Relaxed structures: I-42d CuBSe2(103) on I-42d CuGaS2(103)

1 cell of CuBSe2(103) on 1 of CuGaS2(103), with [010] along [010]; the film is strained by +2.8% and +0.6% in the plane and −1.0% along its normal. The learned potential PET-MAD placed the film on the substrate, for up to three pairs of terminations. DFT then relaxed up to 6 Å on each side of the interface, with the rest of the substrate held and the rest of the film rigid, and the same atoms of each slab alone.

The interface (14 B, 30 Cu, 16 Ga, 32 S and 28 Se atoms), relaxed in r2SCAN+rVV10:
120
Lattice="5.3055 0 0 -2.6528 9.5236 0 0 0 56" pbc="T T F"
S -1.63 8.848 6.945
Cu 2.532 0.661 7.572
S -1.418 5.256 7.563
Cu -0.427 7.234 7.965
Ga -0.41 3.707 8.649
S 4.034 1.616 8.732
Ga 2.722 9.225 8.921
S 1.332 7.414 9.353
Cu 2.847 5.596 9.558
S 1.325 3.845 10.089
Cu 2.58 1.969 10.49
S 1.306 0.111 10.838
Ga 0.02 7.828 11.175
S -1.345 6.007 11.538
Ga 0.003 4.203 11.943
S 3.979 2.358 12.285
Cu 0 0.533 12.651
S 1.329 8.23 13.015
Cu 2.653 6.403 13.38
S 1.326 4.579 13.745
Ga 2.653 2.75 14.108
S 1.324 0.923 14.472
Ga 0 8.62 14.837
S -1.326 6.791 15.2
Cu 0 4.967 15.565
S 3.982 3.14 15.929
Cu 0 1.313 16.294
S 1.326 9.012 16.659
Ga 2.653 7.183 17.022
S 1.324 5.357 17.386
Ga 2.653 3.53 17.751
S 1.326 1.701 18.114
Cu 0 9.4 18.479
S -1.324 7.573 18.844
Cu 0 5.747 19.208
S 3.979 3.922 19.574
Ga 0 2.093 19.936
S 3.977 0.267 20.301
Ga 2.653 7.963 20.665
S 1.326 6.135 21.028
Cu 2.653 4.31 21.394
S 1.329 2.483 21.758
Cu 2.653 0.657 22.122
S -1.326 8.356 22.488
Ga 0 6.527 22.851
S 3.977 4.7 23.215
Ga 0 2.873 23.579
S 3.979 1.045 23.942
Cu 2.669 8.75 24.322
S 1.335 6.928 24.665
Cu 2.657 5.099 25.04
S 1.332 3.271 25.394
Ga 2.649 1.432 25.755
S -1.343 9.147 26.169
Ga 0.002 7.324 26.478
S -1.309 5.489 26.855
Cu -0.014 3.636 27.209
S 3.992 1.795 27.561
Cu 0.057 0.02 28.056
S 1.326 7.724 28.293
Ga 2.652 5.901 28.661
S 1.396 4.026 28.974
Ga 2.696 2.184 29.396
S 1.289 0.446 29.942
Cu 0.072 8.229 30.126
Se -1.299 6.306 30.597
Cu 0.2 4.454 30.822
Se 4.256 2.442 31.191
B 0.195 0.791 31.497
Se 1.739 8.568 31.865
B 2.862 6.804 32.234
Se 1.546 5.214 32.653
Cu 2.797 3.199 32.935
Se 1.321 1.337 33.202
Cu 0.176 9.06 33.578
Se -1.131 7.081 33.822
B 0.205 5.505 34.231
Se -0.84 3.71 34.581
B 0.224 1.908 34.895
Se 4.196 0.349 35.364
Cu 2.819 7.872 35.621
Se 1.31 6.048 35.916
Cu 2.835 4.228 36.247
Se 1.547 2.217 36.479
B 2.867 0.636 36.936
Se -0.848 8.361 37.276
B 0.218 6.559 37.616
Se -1.106 4.983 38.07
Cu 0.188 2.973 38.301
Se 3.963 1.153 38.634
Cu 2.835 8.857 38.965
Se 1.547 6.846 39.197
B 2.867 5.265 39.654
Se 1.804 3.467 39.994
B 2.871 1.664 40.334
Se 1.547 0.088 40.788
Cu 0.188 7.602 41.019
Se -1.343 5.782 41.352
Cu 0.182 3.962 41.683
Se 4.2 1.951 41.915
B 0.214 0.371 42.372
Se 1.804 8.096 42.712
B 2.871 6.293 43.052
Se 1.547 4.717 43.506
Cu 2.86 2.725 43.726
Se 1.311 0.935 44.057
Cu 0.175 8.629 44.437
Se -1.099 6.594 44.623
B 0.235 5.023 45.07
Se -0.88 3.251 45.441
B 0.228 1.522 45.749
Se 1.635 9.35 46.216
Cu 2.864 7.305 46.472
Se 1.265 5.55 46.778
B -0.049 9.505 47.196
Cu 2.937 3.695 47.275
Se 1.544 1.679 47.358
B -0.263 6.061 48.016
Se -0.856 7.99 48.223
Se -1.23 4.829 49.055

The strained slab of I-42d CuBSe2(103) alone (14 B, 14 Cu and 28 Se atoms), relaxed in r2SCAN+rVV10:
56
Lattice="5.3055 0 0 -2.6528 9.5236 0 0 0 32" pbc="T T F"
Se -1.634 6.28 6.649
Se 4.185 2.267 7.086
Cu 0.031 7.754 7.057
Cu -0.392 4.463 7.529
Se 1.837 8.619 8.096
B -0.192 1.001 8.184
B 2.916 6.734 8.462
Se 1.506 5.195 8.896
Cu 2.968 3.245 8.969
Se 1.298 1.408 9.475
Cu 0.146 9.057 9.761
Se -1.134 7.056 10.092
B 0.22 5.491 10.508
Se -0.864 3.703 10.84
B 0.226 1.93 11.205
Se 4.183 0.351 11.62
Cu 2.82 7.88 11.888
Se 1.31 6.048 12.203
Cu 2.835 4.228 12.534
Se 1.547 2.217 12.766
B 2.867 0.636 13.223
Se -0.848 8.361 13.563
B 0.218 6.559 13.903
Se -1.106 4.983 14.357
Cu 0.188 2.973 14.588
Se 3.963 1.153 14.921
Cu 2.835 8.857 15.252
Se 1.547 6.846 15.484
B 2.867 5.265 15.941
Se 1.804 3.467 16.281
B 2.871 1.664 16.621
Se 1.547 0.088 17.075
Cu 0.188 7.602 17.306
Se -1.343 5.782 17.639
Cu 0.182 3.962 17.97
Se 4.2 1.951 18.202
B 0.214 0.371 18.659
Se 1.804 8.096 18.998
B 2.871 6.293 19.339
Se 1.547 4.717 19.793
Cu 2.86 2.725 20.013
Se 1.311 0.935 20.344
Cu 0.175 8.629 20.724
Se -1.099 6.594 20.91
B 0.235 5.023 21.357
Se -0.88 3.251 21.727
B 0.228 1.522 22.036
Se 1.635 9.35 22.503
Cu 2.864 7.305 22.759
Se 1.265 5.55 23.065
B -0.049 9.505 23.483
Se 1.544 1.679 23.645
Cu 2.937 3.695 23.562
B -0.263 6.061 24.302
Se -0.856 7.99 24.51
Se -1.23 4.829 25.342

The interface (14 B, 30 Cu, 16 Ga, 32 S and 28 Se atoms), relaxed in r2SCAN+rVV10:
120
Lattice="5.3055 0 0 -2.6528 9.5236 0 0 0 56" pbc="T T F"
S 3.842 0.803 7.044
S 1.322 6.67 7.863
Ga 2.185 8.774 8.058
S 1.344 3.039 8.769
Cu 2.83 1.152 9.01
Ga 2.302 5.022 8.965
S -1.349 8.917 9.495
Cu 0.097 7.101 9.769
S -1.229 5.278 10.289
Ga 0.002 3.321 10.569
S 3.947 1.549 10.976
Ga 2.679 9.28 11.347
S 1.323 7.458 11.689
Cu 2.633 5.607 12.042
S 1.314 3.783 12.426
Cu 2.653 1.97 12.801
S 1.326 0.145 13.166
Ga 0 7.84 13.529
S -1.329 6.013 13.893
Ga 0 4.187 14.258
S 3.979 2.358 14.621
Cu 0 0.533 14.986
S 1.329 8.23 15.351
Cu 2.653 6.403 15.715
S 1.326 4.579 16.081
Ga 2.653 2.75 16.443
S 1.324 0.923 16.808
Ga 0 8.62 17.172
S -1.326 6.791 17.535
Cu 0 4.967 17.901
S 3.982 3.14 18.265
Cu 0 1.313 18.629
S 1.326 9.012 18.995
Ga 2.653 7.183 19.358
S 1.324 5.357 19.722
Ga 2.653 3.53 20.086
S 1.326 1.701 20.449
Cu 0 9.4 20.815
S -1.324 7.573 21.179
Cu 0 5.747 21.543
S 3.979 3.922 21.909
Ga 0 2.093 22.272
S 3.977 0.267 22.636
Ga 2.653 7.963 23
S 1.326 6.135 23.363
Cu 2.653 4.31 23.729
S 1.329 2.483 24.093
Cu 2.653 0.657 24.457
S -1.327 8.357 24.818
Ga -0.014 6.516 25.167
S 3.957 4.702 25.577
Ga -0.004 2.878 25.905
S 3.98 1.053 26.294
Cu 2.635 8.727 26.631
S 1.326 6.886 26.968
Cu 2.682 5.093 27.446
S 1.306 3.279 27.729
Ga 2.655 1.471 28.116
S -1.276 9.13 28.405
Ga 0.016 7.266 28.795
S -1.371 5.507 29.322
Cu -0.029 3.674 29.541
S 3.929 1.877 29.997
Cu 0.067 0.139 30.177
Se 1.599 7.538 30.551
B 2.831 5.871 30.855
Se 1.733 4.108 31.213
B 2.881 2.342 31.536
Se 1.535 0.763 31.979
Cu 0.13 8.281 32.289
Se -1.339 6.407 32.552
Cu 0.166 4.597 32.923
Se 4.166 2.618 33.154
B 0.208 1.059 33.57
Se 1.81 8.788 33.93
B 2.866 6.981 34.233
Se 1.537 5.424 34.701
Cu 2.814 3.418 34.957
Se 1.308 1.591 35.263
Cu 0.173 9.288 35.605
Se -1.118 7.287 35.818
B 0.211 5.734 36.27
Se -0.851 3.935 36.61
B 0.216 2.133 36.95
Se 4.197 0.556 37.404
Cu 2.838 8.07 37.635
Se 1.307 6.251 37.968
Cu 2.832 4.431 38.299
Se 1.545 2.42 38.531
B 2.864 0.839 38.988
Se -0.851 8.564 39.327
B 0.216 6.762 39.668
Se -1.108 5.186 40.122
Cu 0.186 3.176 40.353
Se 3.96 1.356 40.686
Cu -2.473 9.06 41.017
Se 1.545 7.049 41.249
B 2.864 5.468 41.706
Se 1.802 3.67 42.045
B 2.869 1.867 42.386
Se 1.545 0.291 42.84
Cu 0.186 7.805 43.07
Se -1.345 5.985 43.404
Cu 0.179 4.165 43.735
Se 4.187 2.169 43.973
B 0.222 0.59 44.405
Se 1.785 8.344 44.763
B 2.879 6.564 45.093
Se 1.523 4.998 45.518
Cu 2.79 2.979 45.805
Se 1.301 1.123 46.125
Cu 0.319 8.817 46.638
Se -1.137 6.864 46.705
B 0.262 5.318 47.149
B -0.177 1.527 47.438
Se -0.837 3.425 47.474
Cu 2.284 7.575 48.068
Se 4.207 0.249 48.521
Cu 2.697 4.287 48.59
Se 1.039 5.764 48.956

The strained slab of I-42d CuBSe2(103) alone (14 B, 14 Cu and 28 Se atoms), relaxed in r2SCAN+rVV10:
56
Lattice="5.3055 0 0 -2.6528 9.5236 0 0 0 32" pbc="T T F"
Se 1.385 7.202 6.649
Se 1.806 4.053 7.474
B 2.358 5.996 7.711
Se 1.543 0.855 8.351
Cu 0.281 8.365 8.429
B 2.6 2.56 8.547
Se -1.393 6.506 8.931
Cu 0.224 4.745 9.201
Se 4.308 2.692 9.484
B 0.238 0.989 9.969
Se 1.785 8.789 10.274
B 2.9 7.022 10.649
Se 1.558 5.449 11.079
Cu 2.855 3.408 11.235
Se 1.317 1.585 11.65
Cu 0.201 9.298 11.979
Se -1.1 7.311 12.228
B 0.211 5.734 12.655
Se -0.851 3.935 12.994
B 0.216 2.133 13.335
Se 4.197 0.556 13.789
Cu 2.838 8.07 14.02
Se 1.307 6.251 14.353
Cu 2.832 4.431 14.684
Se 1.545 2.42 14.916
B 2.864 0.839 15.373
Se -0.851 8.564 15.712
B 0.216 6.762 16.053
Se -1.108 5.186 16.507
Cu 0.186 3.176 16.737
Se 3.96 1.356 17.07
Cu -2.473 9.06 17.401
Se 1.545 7.049 17.634
B 2.864 5.468 18.09
Se 1.802 3.67 18.43
B 2.869 1.867 18.77
Se 1.545 0.291 19.225
Cu 0.186 7.805 19.455
Se -1.345 5.985 19.788
Cu 0.179 4.165 20.119
Se 4.187 2.169 20.358
B 0.222 0.59 20.79
Se 1.785 8.344 21.148
B 2.879 6.564 21.478
Se 1.523 4.998 21.902
Cu 2.79 2.979 22.189
Se 1.301 1.123 22.51
Cu 0.319 8.817 23.023
Se -1.137 6.864 23.09
B 0.262 5.318 23.534
B -0.177 1.527 23.822
Se -0.837 3.425 23.858
Cu 2.284 7.575 24.453
Se 4.207 0.249 24.906
Cu 2.697 4.287 24.974
Se 1.039 5.764 25.341

The interface (14 B, 30 Cu, 16 Ga, 32 S and 28 Se atoms), relaxed in r2SCAN+rVV10:
120
Lattice="5.3055 0 0 -2.6528 9.5236 0 0 0 56" pbc="T T F"
S -1.63 8.848 7.089
Cu 2.532 0.661 7.716
S -1.418 5.256 7.707
Cu -0.427 7.234 8.11
Ga -0.41 3.707 8.793
S 4.034 1.616 8.876
Ga 2.722 9.225 9.066
S 1.332 7.414 9.497
Cu 2.847 5.596 9.703
S 1.325 3.845 10.233
Cu 2.58 1.969 10.634
S 1.306 0.111 10.982
Ga 0.02 7.828 11.319
S -1.345 6.007 11.682
Ga 0.003 4.203 12.087
S 3.979 2.358 12.429
Cu 0 0.533 12.795
S 1.329 8.23 13.159
Cu 2.653 6.403 13.524
S 1.326 4.579 13.889
Ga 2.653 2.75 14.252
S 1.324 0.923 14.616
Ga 0 8.62 14.981
S -1.326 6.791 15.344
Cu 0 4.967 15.709
S 3.982 3.14 16.074
Cu 0 1.313 16.438
S 1.326 9.012 16.803
Ga 2.653 7.183 17.166
S 1.324 5.357 17.531
Ga 2.653 3.53 17.895
S 1.326 1.701 18.258
Cu 0 9.4 18.623
S -1.324 7.573 18.988
Cu 0 5.747 19.352
S 3.979 3.922 19.718
Ga 0 2.093 20.081
S 3.977 0.267 20.445
Ga 2.653 7.963 20.809
S 1.326 6.135 21.172
Cu 2.653 4.31 21.538
S 1.329 2.483 21.902
Cu 2.653 0.657 22.266
S -1.326 8.356 22.632
Ga 0 6.527 22.995
S 3.977 4.7 23.359
Ga 0 2.873 23.723
S 3.979 1.045 24.086
Cu 2.675 8.754 24.469
S 1.333 6.933 24.799
Cu 2.604 5.082 25.131
S 1.312 3.257 25.573
Ga 2.644 1.423 25.901
S -1.319 9.13 26.305
Ga 0.053 7.305 26.662
S -1.31 5.449 26.886
Cu 0.006 3.66 27.415
S 3.939 1.851 27.746
Cu 0.009 0.034 28.138
S 1.375 7.707 28.456
Ga 2.736 5.934 28.718
S 1.287 4.111 29.272
Ga 2.645 2.176 29.595
S 1.245 0.438 30.008
Se -0.996 6.221 30.463
B 0.122 4.558 30.812
Se 4.389 2.766 31.275
B 0.276 0.901 31.553
Se 1.501 8.946 31.856
Cu 2.799 6.963 32.183
Se 1.3 5.077 32.492
Cu 2.768 3.279 32.937
Se 1.526 1.262 33.167
B 0.259 9.226 33.514
Se -0.84 7.446 33.873
B 0.21 5.649 34.194
Se -1.11 4.08 34.68
Cu 0.157 2.079 34.948
Se 3.975 0.234 35.236
Cu 2.85 7.938 35.566
Se 1.543 5.941 35.783
B 2.871 4.381 36.253
Se 1.809 2.582 36.593
B 2.875 0.78 36.933
Se -1.101 8.727 37.387
Cu 0.192 6.718 37.618
Se -1.339 4.898 37.951
Cu 0.186 3.078 38.282
Se 4.204 1.067 38.514
B -2.435 9.01 38.971
Se 1.809 7.211 39.31
B 2.875 5.409 39.651
Se 1.551 3.833 40.105
Cu 2.845 1.823 40.336
Se 1.314 0.003 40.669
Cu 0.186 7.707 41
Se -1.101 5.696 41.232
B 0.218 4.115 41.689
Se 4.461 2.317 42.028
B 0.222 0.515 42.369
Se 1.551 8.462 42.823
Cu 2.845 6.452 43.053
Se 1.314 4.632 43.386
Cu 2.839 2.813 43.717
Se 1.541 0.817 43.956
B 0.228 8.761 44.388
Se -0.862 6.991 44.746
B 0.233 5.211 45.076
Se 4.183 3.645 45.501
Cu 0.144 1.627 45.788
Se 1.308 9.294 46.108
Cu 2.978 7.464 46.621
Se 1.522 5.512 46.688
B 2.921 3.965 47.132
B 2.483 0.174 47.421
Se 1.822 2.072 47.457
Cu -0.362 6.222 48.051
Se -1.092 8.42 48.504
Cu 0.051 2.934 48.572
Se 3.698 4.412 48.939
